Relaxed structures from a DFT study of these cases:
- tetrakis(dimethylamido)hafnium adsorbed on a full inhibitor layer of acetic acid (bound by AcOH → C2H3O* + O* + ½ H2; 3.9 per nm²), less one molecule per cell, on bare Mo(110)
- the reaction Hf(NMe2)4 → C8H23HfN4* + H* (by C-H scission; Hf(NMe2)4 = tetrakis(dimethylamido)hafnium) at a full inhibitor layer of acetic acid (bound by AcOH → C2H3O* + O* + ½ H2; 3.9 per nm²) on bare Mo(110)
- the reaction Hf(NMe2)4 → C8H23HfN4* + H* (by C-H scission; Hf(NMe2)4 = tetrakis(dimethylamido)hafnium) at a full inhibitor layer of acetic acid (bound by AcOH → C2H3O* + O* + ½ H2; 3.9 per nm²), less one molecule per cell, on bare Mo(110)
- the reaction Hf(NMe2)4 → Hf(NMe2)3* + NMe2* (Hf(NMe2)4 = tetrakis(dimethylamido)hafnium) at a full inhibitor layer of acetic acid (bound by AcOH → C2H3O* + O* + ½ H2; 3.9 per nm²) on bare Mo(110)
- tetrakis(dimethylamido)hafnium adsorbed on a full inhibitor layer of acetic acid (bound by AcOH → C2H3O* + O* + ½ H2; 3.9 per nm²) on bare Mo(110)
- the reaction [C2H3O]* + Hf(NMe2)4 → NMe2* + [C2H3O]Hf(NMe2)3* (Hf(NMe2)4 = tetrakis(dimethylamido)hafnium) at a full inhibitor layer of acetic acid (bound by AcOH → C2H3O* + O* + ½ H2; 3.9 per nm²) on bare Mo(110)

They can include metastable forms and reference structures, such as a clean host or a free molecule. Learned potentials proposed many of the starting structures, and made any amorphous part.

A slab (C12H18Mo88O12), relaxed in r2SCAN+rVV10 with the first 44 atoms held:
130
Lattice="12.9631 0 0 -6.1003 11.8623 0 0 0 25" pbc="T T F"
Mo 6.482 0 6
Mo 9.15 0.539 6
Mo 11.819 1.078 6
Mo 1.525 1.618 6
Mo 4.194 2.157 6
Mo 6.863 2.696 6
Mo 9.532 3.235 6
Mo -0.762 3.774 6
Mo 1.906 4.314 6
Mo 4.575 4.853 6
Mo 7.244 5.392 6
Mo -3.05 5.931 6
Mo -0.381 6.47 6
Mo 2.288 7.01 6
Mo 4.957 7.549 6
Mo 7.625 8.088 6
Mo -2.669 8.627 6
Mo 0 9.166 6
Mo 2.669 9.706 6
Mo 5.338 10.245 6
Mo -4.957 10.784 6
Mo -2.288 11.323 6
Mo 0 0 8.223
Mo 2.669 0.539 8.223
Mo 5.338 1.078 8.223
Mo 8.007 1.618 8.223
Mo 10.676 2.157 8.223
Mo 0.381 2.696 8.223
Mo 3.05 3.235 8.223
Mo 5.719 3.774 8.223
Mo 8.388 4.314 8.223
Mo -1.906 4.853 8.223
Mo 0.763 5.392 8.223
Mo 3.431 5.931 8.223
Mo 6.1 6.47 8.223
Mo 8.769 7.01 8.223
Mo -1.525 7.549 8.223
Mo 1.144 8.088 8.223
Mo 3.813 8.627 8.223
Mo 6.482 9.166 8.223
Mo -3.813 9.706 8.223
Mo -1.144 10.245 8.223
Mo 1.525 10.784 8.223
Mo 4.194 11.323 8.223
Mo 1.536 1.629 10.45
Mo 1.888 4.325 10.421
Mo 4.601 4.849 10.427
Mo 9.897 5.93 10.441
Mo 2.321 7.002 10.425
Mo 0.023 9.154 10.386
Mo 0.38 11.835 10.433
Mo 9.144 0.562 10.479
Mo 11.827 1.079 10.471
Mo 4.187 2.166 10.463
Mo 6.855 2.707 10.454
Mo 9.515 3.251 10.511
Mo -0.766 3.762 10.455
Mo 7.263 5.417 10.457
Mo -0.387 6.48 10.463
Mo 4.983 7.556 10.501
Mo 7.629 8.108 10.465
Mo -2.648 8.65 10.508
Mo 2.688 9.716 10.453
Mo 5.329 10.267 10.463
Mo -4.917 10.798 10.472
Mo -2.289 11.341 10.501
Mo 0.014 0.142 12.567
Mo 3.073 3.288 12.579
Mo 5.737 3.813 12.607
Mo 0.784 5.431 12.55
Mo 3.384 5.918 12.644
Mo -1.536 7.587 12.634
Mo 1.202 8.088 12.612
Mo 3.881 8.649 12.628
Mo 1.471 10.724 12.63
Mo 5.383 1.107 12.66
Mo 7.958 1.564 12.697
Mo 10.679 2.196 12.694
Mo 0.274 2.805 12.709
Mo 8.427 4.241 12.676
Mo -1.831 4.935 12.671
Mo 6.046 6.448 12.67
Mo 8.826 7.087 12.73
Mo 6.577 9.278 12.691
Mo -3.917 9.815 12.748
Mo -1.099 10.281 12.747
Mo 2.687 0.642 12.756
Mo 4.21 11.293 12.753
O 8.697 0.009 13.848
O 1.84 6.564 13.843
O 4.501 7.089 13.814
O 9.108 2.734 13.888
O -0.26 4.367 13.899
O 4.969 9.782 13.877
C 4.588 2.464 14.121
O 9.441 5.497 14.141
O 7.161 7.632 14.101
O -0.37 8.62 14.137
O 11.494 0.599 14.169
C -0.5 1.568 14.246
C -2.449 6.404 14.226
C 0.636 9.576 14.248
O 3.233 2.144 14.305
C 8.131 8.624 14.298
C -2.045 11.261 14.327
O -3.42 11.14 14.367
H 5.967 3.948 14.961
C 5.171 3.238 15.277
C -0.026 1.798 15.646
C -1.987 6.508 15.647
H 5.62 0.068 15.669
H 0.805 2.504 15.667
C 1.148 9.665 15.655
C -1.537 11.668 15.681
H 4.397 3.82 15.785
H -1.227 7.277 15.765
C 8.344 8.848 15.766
H 1.86 10.484 15.753
H -1.557 5.545 15.942
H 1.656 8.726 15.902
H 5.667 2.568 15.987
H -3.642 9.279 15.967
H 3.973 0.64 16.071
H 0.302 0.849 16.084
H 7.583 9.54 16.139
H -0.847 2.196 16.251
H -2.831 6.719 16.308
H 8.231 7.905 16.306
H 0.332 9.8 16.367
H -1.681 10.824 16.367

A slab (C20H42HfMo88N4O12), relaxed in r2SCAN+rVV10 with the first 44 atoms held:
167
Lattice="12.9631 0 0 -6.1003 11.8623 0 0 0 30" pbc="T T F"
Mo 6.482 0 6
Mo 9.15 0.539 6
Mo 11.819 1.078 6
Mo 1.525 1.618 6
Mo 4.194 2.157 6
Mo 6.863 2.696 6
Mo 9.532 3.235 6
Mo -0.762 3.774 6
Mo 1.906 4.314 6
Mo 4.575 4.853 6
Mo 7.244 5.392 6
Mo -3.05 5.931 6
Mo -0.381 6.47 6
Mo 2.288 7.01 6
Mo 4.957 7.549 6
Mo 7.625 8.088 6
Mo -2.669 8.627 6
Mo 0 9.166 6
Mo 2.669 9.706 6
Mo 5.338 10.245 6
Mo -4.957 10.784 6
Mo -2.288 11.323 6
Mo 0 0 8.223
Mo 2.669 0.539 8.223
Mo 5.338 1.078 8.223
Mo 8.007 1.618 8.223
Mo 10.676 2.157 8.223
Mo 0.381 2.696 8.223
Mo 3.05 3.235 8.223
Mo 5.719 3.774 8.223
Mo 8.388 4.314 8.223
Mo -1.906 4.853 8.223
Mo 0.763 5.392 8.223
Mo 3.431 5.931 8.223
Mo 6.1 6.47 8.223
Mo 8.769 7.01 8.223
Mo -1.525 7.549 8.223
Mo 1.144 8.088 8.223
Mo 3.813 8.627 8.223
Mo 6.482 9.166 8.223
Mo -3.813 9.706 8.223
Mo -1.144 10.245 8.223
Mo 1.525 10.784 8.223
Mo 4.194 11.323 8.223
Mo 1.542 1.615 10.449
Mo 6.871 2.714 10.442
Mo -0.754 3.75 10.426
Mo 1.914 4.322 10.433
Mo 9.902 5.917 10.398
Mo -0.385 6.476 10.444
Mo 2.327 7.018 10.42
Mo 0.01 9.165 10.386
Mo 2.677 9.729 10.445
Mo 0.394 11.843 10.399
Mo 9.154 0.556 10.469
Mo 11.83 1.066 10.46
Mo 4.201 2.179 10.453
Mo 9.517 3.247 10.489
Mo 4.63 4.883 10.467
Mo 7.245 5.414 10.513
Mo 4.976 7.577 10.527
Mo 7.607 8.096 10.516
Mo -2.66 8.632 10.515
Mo 5.331 10.252 10.466
Mo -4.929 10.769 10.467
Mo -2.297 11.328 10.504
Mo 0 0.105 12.547
Mo 0.77 5.429 12.504
Mo 5.38 1.113 12.583
Mo 3.107 3.292 12.589
Mo -1.814 4.906 12.622
Mo -1.547 7.593 12.625
Mo 1.168 8.124 12.59
Mo 3.861 8.674 12.62
Mo 1.455 10.743 12.604
Mo 2.651 0.638 12.707
Mo 7.98 1.554 12.667
Mo 10.693 2.192 12.652
Mo 0.289 2.806 12.667
Mo 5.687 3.806 12.712
Mo 8.443 4.258 12.655
Mo 3.371 5.955 12.67
Mo 8.839 6.992 12.742
Mo -3.955 9.786 12.736
Mo -1.193 10.301 12.743
Mo 4.187 11.291 12.743
Mo 6.582 9.174 12.791
Mo 6.006 6.41 12.97
O 1.772 6.569 13.786
O 8.666 0.013 13.857
O 9.125 2.718 13.853
O -0.243 4.367 13.867
O 4.292 7.224 14.023
O 4.868 9.781 14.023
O 11.508 0.644 14.084
O 9.579 5.423 14.13
O -0.346 8.62 14.125
C -0.456 1.594 14.197
C 4.454 1.936 14.224
C -2.368 6.381 14.212
C 0.587 9.648 14.218
O 3.099 2.072 14.327
C 8.007 8.155 14.304
C -2.401 10.701 14.443
O -3.645 11.204 14.361
O 6.625 7.878 14.461
N 5.855 4.894 14.587
H 3.74 4.932 14.888
H 7.795 4.123 15.064
H 5.853 0.909 15.485
C 5.196 1.782 15.537
C 7.035 4.79 15.47
C 4.674 4.919 15.458
H -3.26 8.584 15.498
C 0.006 1.831 15.601
H 0.763 2.615 15.616
C -1.819 6.397 15.612
C -4.331 8.499 15.615
C 1.074 9.87 15.614
H 2.156 10.009 15.617
H 5.858 2.618 15.742
H 7.496 5.763 15.653
H 2.11 6.719 15.67
H -1.289 5.453 15.78
H -1.113 7.211 15.757
C -2.003 10.499 15.883
H 0.448 0.922 16.021
Hf 4.782 8.505 16.014
H -4.728 9.429 16.027
H -1.493 9.551 16.045
H 5.604 11.312 15.964
H 4.638 4.035 16.096
H 4.663 5.795 16.114
H 0.656 10.777 16.053
H 10.206 0.353 16.182
H -0.836 2.14 16.229
H -1.315 11.285 16.186
H -2.629 6.469 16.341
H 8.429 7.704 16.335
H 0.818 9.022 16.254
H 4.49 1.658 16.364
H 6.749 4.374 16.442
H -2.882 10.566 16.525
C 4.76 11.458 16.638
C 2.296 6.648 16.737
N 4.067 10.215 16.867
H 2.396 5.58 16.996
N 3.466 7.398 17.137
H 1.4 7.008 17.268
N 6.238 8.299 17.45
H 11.252 0.014 17.579
H 6.076 6.202 17.573
H 2.463 11.27 17.726
H 6.656 10.34 17.783
H 7.705 6.818 17.895
C 3.102 10.397 17.929
C 6.628 7.029 18.017
H 2.463 9.525 18.035
C 6.824 9.363 18.232
H 7.914 9.228 18.331
C 3.595 7.287 18.582
H 3.844 6.256 18.881
H 3.598 10.585 18.893
H 4.358 7.956 18.973
H 6.433 7.008 19.1
H 2.642 7.532 19.073
H 6.415 9.385 19.256

A slab (C20H42HfMo88N4O12), relaxed in r2SCAN+rVV10 with the first 44 atoms held:
167
Lattice="12.9631 0 0 -6.1003 11.8623 0 0 0 30" pbc="T T F"
Mo 6.482 0 6
Mo 9.15 0.539 6
Mo 11.819 1.078 6
Mo 1.525 1.618 6
Mo 4.194 2.157 6
Mo 6.863 2.696 6
Mo 9.532 3.235 6
Mo -0.762 3.774 6
Mo 1.906 4.314 6
Mo 4.575 4.853 6
Mo 7.244 5.392 6
Mo -3.05 5.931 6
Mo -0.381 6.47 6
Mo 2.288 7.01 6
Mo 4.957 7.549 6
Mo 7.625 8.088 6
Mo -2.669 8.627 6
Mo 0 9.166 6
Mo 2.669 9.706 6
Mo 5.338 10.245 6
Mo -4.957 10.784 6
Mo -2.288 11.323 6
Mo 0 0 8.223
Mo 2.669 0.539 8.223
Mo 5.338 1.078 8.223
Mo 8.007 1.618 8.223
Mo 10.676 2.157 8.223
Mo 0.381 2.696 8.223
Mo 3.05 3.235 8.223
Mo 5.719 3.774 8.223
Mo 8.388 4.314 8.223
Mo -1.906 4.853 8.223
Mo 0.763 5.392 8.223
Mo 3.431 5.931 8.223
Mo 6.1 6.47 8.223
Mo 8.769 7.01 8.223
Mo -1.525 7.549 8.223
Mo 1.144 8.088 8.223
Mo 3.813 8.627 8.223
Mo 6.482 9.166 8.223
Mo -3.813 9.706 8.223
Mo -1.144 10.245 8.223
Mo 1.525 10.784 8.223
Mo 4.194 11.323 8.223
Mo 1.535 1.612 10.43
Mo 6.858 2.713 10.448
Mo 9.486 3.263 10.439
Mo -0.766 3.737 10.434
Mo 1.904 4.312 10.422
Mo 9.908 5.918 10.396
Mo 2.323 7.011 10.421
Mo 0.02 9.156 10.389
Mo 2.685 9.746 10.447
Mo 0.384 11.851 10.409
Mo 9.155 0.574 10.476
Mo 11.824 1.061 10.467
Mo 4.193 2.167 10.464
Mo 4.623 4.867 10.451
Mo 7.238 5.421 10.501
Mo -0.37 6.47 10.452
Mo 4.973 7.585 10.506
Mo 7.612 8.099 10.512
Mo -2.657 8.63 10.519
Mo 5.343 10.266 10.483
Mo -4.93 10.783 10.486
Mo -2.298 11.312 10.508
Mo 0.787 5.396 12.534
Mo -0.011 0.137 12.649
Mo 5.34 1.124 12.617
Mo 0.344 2.74 12.611
Mo 3.093 3.27 12.583
Mo 8.439 4.268 12.636
Mo -1.828 4.921 12.598
Mo 3.36 5.923 12.616
Mo -1.517 7.57 12.644
Mo 1.199 8.117 12.608
Mo 3.851 8.67 12.614
Mo 1.493 10.726 12.597
Mo 2.597 0.639 12.728
Mo 7.969 1.555 12.666
Mo 10.67 2.198 12.679
Mo 5.667 3.795 12.718
Mo 8.885 6.977 12.732
Mo -3.951 9.764 12.747
Mo -1.162 10.288 12.717
Mo 6.576 9.194 12.782
Mo 4.229 11.332 12.781
Mo 6.064 6.385 12.872
O 9.084 2.747 13.845
O -0.258 4.275 13.808
O 1.799 6.547 13.814
O 4.359 7.15 13.791
O 8.667 0.017 13.865
O 4.816 9.794 14.047
O 9.617 5.431 14.142
O -0.294 8.609 14.132
C -2.323 6.38 14.233
C 0.568 9.695 14.218
C 11.92 1.567 14.265
C 4.293 1.852 14.266
O 2.948 2.083 14.326
O 6.655 7.838 14.318
C 8.023 8.124 14.301
O 11.716 0.179 14.414
C -2.373 10.565 14.43
O -3.57 11.168 14.354
N 5.882 4.911 14.571
H 7.939 4.448 14.974
H 3.781 5.082 14.998
C 7.022 4.73 15.475
C 4.757 5.177 15.48
H 5.892 1.269 15.597
C 4.911 1.747 15.634
C -0.569 2.188 15.562
H 0.512 2.357 15.596
C -1.758 6.373 15.625
C 0.972 10.034 15.616
H 9.778 1.376 15.672
H -1.053 3.152 15.71
C 8.462 8.316 15.721
H 2.042 10.232 15.671
H -1.258 5.412 15.786
H -1.018 7.158 15.76
H 3.006 8.216 15.808
H -3.43 8.427 15.8
H 4.851 6.19 15.87
C -2.026 10.265 15.862
H 0.505 10.965 15.942
H 7.213 5.647 16.045
H -1.504 9.321 15.982
H -4.823 11.568 16.043
H 5.034 2.728 16.092
Hf 5.022 10.513 16.093
H 6.808 3.927 16.192
H 7.967 9.177 16.184
H -1.368 11.048 16.235
H 8.173 1.131 16.323
H 4.236 1.174 16.278
H 4.774 4.484 16.326
H 8.163 7.433 16.297
H 0.71 9.24 16.318
H 12.132 1.517 16.384
H -2.553 6.471 16.366
H -2.922 10.282 16.475
C 9.245 1.046 16.56
C 3.377 8.061 16.824
N 3.492 11.554 16.947
H 3.486 6.98 16.953
N 4.634 8.757 17.05
C -5.097 11.618 17.095
N 6.527 11.14 17.322
H 1.119 0.8 17.425
H 9.462 1.754 17.375
H 2.595 8.382 17.529
H -4.367 11.028 17.672
H 5.566 7.091 17.951
H 1.679 11.227 17.983
C 5.366 8.156 18.145
C 2.768 11.194 18.146
H 6.322 8.659 18.291
H 3.032 10.192 18.483
C 6.18 11.326 18.723
H 9.085 0.035 18.964
H 12.262 0.531 18.99
H 5.206 10.901 18.96
H 4.803 8.206 19.092
H 6.92 10.839 19.375

A slab (C12H18Mo88O12), relaxed in r2SCAN+rVV10 with the first 44 atoms held:
130
Lattice="12.9631 0 0 -6.1003 11.8623 0 0 0 25" pbc="T T F"
Mo 6.482 0 6
Mo 9.15 0.539 6
Mo 11.819 1.078 6
Mo 1.525 1.618 6
Mo 4.194 2.157 6
Mo 6.863 2.696 6
Mo 9.532 3.235 6
Mo -0.762 3.774 6
Mo 1.906 4.314 6
Mo 4.575 4.853 6
Mo 7.244 5.392 6
Mo -3.05 5.931 6
Mo -0.381 6.47 6
Mo 2.288 7.01 6
Mo 4.957 7.549 6
Mo 7.625 8.088 6
Mo -2.669 8.627 6
Mo 0 9.166 6
Mo 2.669 9.706 6
Mo 5.338 10.245 6
Mo -4.957 10.784 6
Mo -2.288 11.323 6
Mo 0 0 8.223
Mo 2.669 0.539 8.223
Mo 5.338 1.078 8.223
Mo 8.007 1.618 8.223
Mo 10.676 2.157 8.223
Mo 0.381 2.696 8.223
Mo 3.05 3.235 8.223
Mo 5.719 3.774 8.223
Mo 8.388 4.314 8.223
Mo -1.906 4.853 8.223
Mo 0.763 5.392 8.223
Mo 3.431 5.931 8.223
Mo 6.1 6.47 8.223
Mo 8.769 7.01 8.223
Mo -1.525 7.549 8.223
Mo 1.144 8.088 8.223
Mo 3.813 8.627 8.223
Mo 6.482 9.166 8.223
Mo -3.813 9.706 8.223
Mo -1.144 10.245 8.223
Mo 1.525 10.784 8.223
Mo 4.194 11.323 8.223
Mo 1.541 1.625 10.439
Mo -0.776 3.739 10.446
Mo 1.892 4.316 10.413
Mo 4.604 4.847 10.435
Mo 9.895 5.921 10.422
Mo 2.318 6.996 10.424
Mo 0.028 9.149 10.388
Mo 0.376 11.832 10.429
Mo 9.144 0.571 10.487
Mo 11.823 1.066 10.484
Mo 4.182 2.16 10.464
Mo 6.849 2.709 10.453
Mo 9.487 3.263 10.465
Mo 7.256 5.431 10.464
Mo -0.379 6.462 10.463
Mo 4.981 7.56 10.508
Mo 7.623 8.108 10.48
Mo -2.648 8.646 10.496
Mo 2.688 9.726 10.451
Mo 5.34 10.272 10.485
Mo -4.914 10.8 10.488
Mo -2.286 11.332 10.495
Mo 0.786 5.392 12.548
Mo 0.33 2.75 12.634
Mo 3.073 3.264 12.584
Mo 5.734 3.816 12.602
Mo -1.838 4.897 12.646
Mo 3.38 5.908 12.639
Mo -1.552 7.574 12.635
Mo 1.205 8.08 12.602
Mo 3.857 8.648 12.622
Mo 1.487 10.718 12.633
Mo 0.018 0.162 12.658
Mo 5.375 1.097 12.65
Mo 7.954 1.561 12.688
Mo 10.647 2.229 12.719
Mo 8.409 4.293 12.679
Mo 6.048 6.445 12.709
Mo 8.896 7.038 12.722
Mo 6.587 9.248 12.735
Mo -3.921 9.79 12.699
Mo -1.09 10.269 12.734
Mo 2.65 0.64 12.776
Mo 4.229 11.279 12.806
O -0.254 4.29 13.848
O 1.817 6.537 13.83
O 4.454 7.087 13.806
O 8.692 0.031 13.863
O 9.05 2.766 13.88
O 4.93 9.748 13.879
C 4.594 2.44 14.119
O -0.369 8.609 14.122
O 9.448 5.471 14.183
C -2.419 6.345 14.232
O 6.844 7.774 14.204
C 0.63 9.574 14.246
O 11.691 0.197 14.286
C 11.965 1.558 14.262
O 3.237 2.139 14.316
C 8.123 8.349 14.253
O -3.42 11.084 14.344
C -2.051 11.243 14.309
H 5.979 3.934 14.937
C 5.201 3.209 15.266
C -0.527 1.989 15.626
C -1.895 6.423 15.634
H 5.599 0.057 15.663
H -0.221 3.03 15.654
H -1.13 7.189 15.736
C 8.487 8.66 15.676
C 1.127 9.663 15.657
C -1.556 11.65 15.668
H 4.435 3.774 15.804
H -3.435 8.967 15.761
H 1.817 10.499 15.768
H -1.452 5.454 15.888
H 1.66 8.737 15.899
H 0.304 1.356 15.954
H 5.727 2.537 15.953
H 3.947 0.617 16.056
H 7.853 9.463 16.063
H 11.606 1.84 16.326
H -2.71 6.616 16.334
H 8.319 7.771 16.291
H -1.701 10.803 16.349
H 0.302 9.769 16.365

A slab (C20H42HfMo88N4O12), relaxed in r2SCAN+rVV10 with the first 44 atoms held:
167
Lattice="12.9631 0 0 -6.1003 11.8623 0 0 0 30" pbc="T T F"
Mo 6.482 0 6
Mo 9.15 0.539 6
Mo 11.819 1.078 6
Mo 1.525 1.618 6
Mo 4.194 2.157 6
Mo 6.863 2.696 6
Mo 9.532 3.235 6
Mo -0.762 3.774 6
Mo 1.906 4.314 6
Mo 4.575 4.853 6
Mo 7.244 5.392 6
Mo -3.05 5.931 6
Mo -0.381 6.47 6
Mo 2.288 7.01 6
Mo 4.957 7.549 6
Mo 7.625 8.088 6
Mo -2.669 8.627 6
Mo 0 9.166 6
Mo 2.669 9.706 6
Mo 5.338 10.245 6
Mo -4.957 10.784 6
Mo -2.288 11.323 6
Mo 0 0 8.223
Mo 2.669 0.539 8.223
Mo 5.338 1.078 8.223
Mo 8.007 1.618 8.223
Mo 10.676 2.157 8.223
Mo 0.381 2.696 8.223
Mo 3.05 3.235 8.223
Mo 5.719 3.774 8.223
Mo 8.388 4.314 8.223
Mo -1.906 4.853 8.223
Mo 0.763 5.392 8.223
Mo 3.431 5.931 8.223
Mo 6.1 6.47 8.223
Mo 8.769 7.01 8.223
Mo -1.525 7.549 8.223
Mo 1.144 8.088 8.223
Mo 3.813 8.627 8.223
Mo 6.482 9.166 8.223
Mo -3.813 9.706 8.223
Mo -1.144 10.245 8.223
Mo 1.525 10.784 8.223
Mo 4.194 11.323 8.223
Mo 11.798 1.076 10.441
Mo 1.529 1.604 10.392
Mo 1.871 4.321 10.402
Mo 4.595 4.86 10.434
Mo 7.263 5.416 10.435
Mo 9.903 5.923 10.427
Mo 2.319 7.001 10.425
Mo 0.028 9.172 10.409
Mo 5.325 10.251 10.436
Mo -4.923 10.766 10.4
Mo 6.504 0.016 10.531
Mo 9.16 0.546 10.495
Mo 4.205 2.169 10.457
Mo 6.855 2.687 10.506
Mo 9.504 3.234 10.503
Mo -0.773 3.75 10.455
Mo -0.387 6.475 10.466
Mo 4.982 7.558 10.498
Mo 7.642 8.102 10.469
Mo -2.644 8.644 10.516
Mo 2.684 9.739 10.478
Mo -2.27 11.355 10.518
Mo 0.034 0.075 12.474
Mo 2.985 3.24 12.509
Mo 2.689 0.602 12.604
Mo 5.726 3.903 12.627
Mo 0.781 5.382 12.561
Mo 3.393 5.944 12.635
Mo -1.538 7.543 12.628
Mo 1.208 8.076 12.6
Mo 3.865 8.661 12.64
Mo 6.458 9.361 12.64
Mo 10.695 2.147 12.723
Mo 0.308 2.731 12.653
Mo 8.44 4.264 12.652
Mo -1.819 4.919 12.665
Mo 6.05 6.465 12.691
Mo 8.821 6.997 12.668
Mo 1.529 10.725 12.712
Mo -3.898 9.783 12.756
Mo -1.144 10.296 12.759
Mo 4.196 11.376 12.829
Mo 5.364 1.166 12.859
Mo 7.914 1.521 12.899
O 1.813 6.534 13.834
O 4.496 7.115 13.836
O 9.139 2.799 13.879
O -0.282 4.269 13.88
O 4.909 9.799 13.925
O 3.802 1.971 14.073
O 9.473 5.462 14.146
O 7.308 7.566 14.067
O -0.371 8.59 14.086
C -0.494 1.14 14.198
C 4.238 3.395 14.159
C -2.504 6.453 14.228
C 0.694 9.482 14.244
O 2.671 11.791 14.228
C 7.892 8.838 14.255
O -3.581 11.273 14.317
O 11.086 0.87 14.422
C -2.426 10.593 14.42
N 6.566 1.683 14.596
H 6.816 3.806 14.81
H -0.144 11.578 15.029
H 1.333 1.49 15.258
C 6.834 2.877 15.401
H 10.752 3.228 15.416
C 6.164 0.643 15.548
C 0.263 1.433 15.466
C 3.795 3.978 15.473
H 4.114 5.022 15.539
H 2.703 3.951 15.573
C 1.207 9.408 15.649
C -2.125 6.655 15.664
C 7.636 9.292 15.658
H 2.169 9.907 15.714
H 7.835 2.816 15.841
H -1.425 7.476 15.779
H 3.921 8.834 15.834
H 6.559 9.418 15.782
C -2.194 10.167 15.844
H -0.049 2.361 15.947
H 1.345 8.359 15.93
H -4.864 10.253 15.858
H -1.654 5.743 16.039
H -1.223 9.716 15.993
H 5.249 0.971 16.057
Hf 9.799 0.22 16.19
H 0.107 0.611 16.178
H 6.105 2.976 16.207
H -2.946 9.442 16.153
H 6.941 0.445 16.291
H 4.212 3.436 16.328
H -3.023 6.844 16.262
H 7.982 8.546 16.383
H 0.548 9.879 16.378
C 10.724 3.245 16.502
H -2.293 11.041 16.495
H 9.925 3.946 16.797
H 5.302 8.443 16.831
C 4.392 9.053 16.788
H -1.292 3.678 16.858
N 4.7 10.468 16.939
N 10.502 1.933 17.069
H 3.742 8.689 17.599
N 8.402 0.168 17.749
H 8.104 2.249 17.904
H 2.332 9.947 18.095
H 6.406 10.004 18.084
C 5.521 10.653 18.127
H 5.876 11.68 18.213
H 6.669 1.276 18.275
C 7.767 1.32 18.361
C 10.726 2.021 18.503
H 0.789 10.728 18.471
C 1.886 10.857 18.489
H 11.794 2.18 18.719
H 10.183 2.872 18.938
H 10.401 1.118 19.017
H 4.974 10.399 19.048
H 7.993 1.366 19.436
H 2.168 10.94 19.55
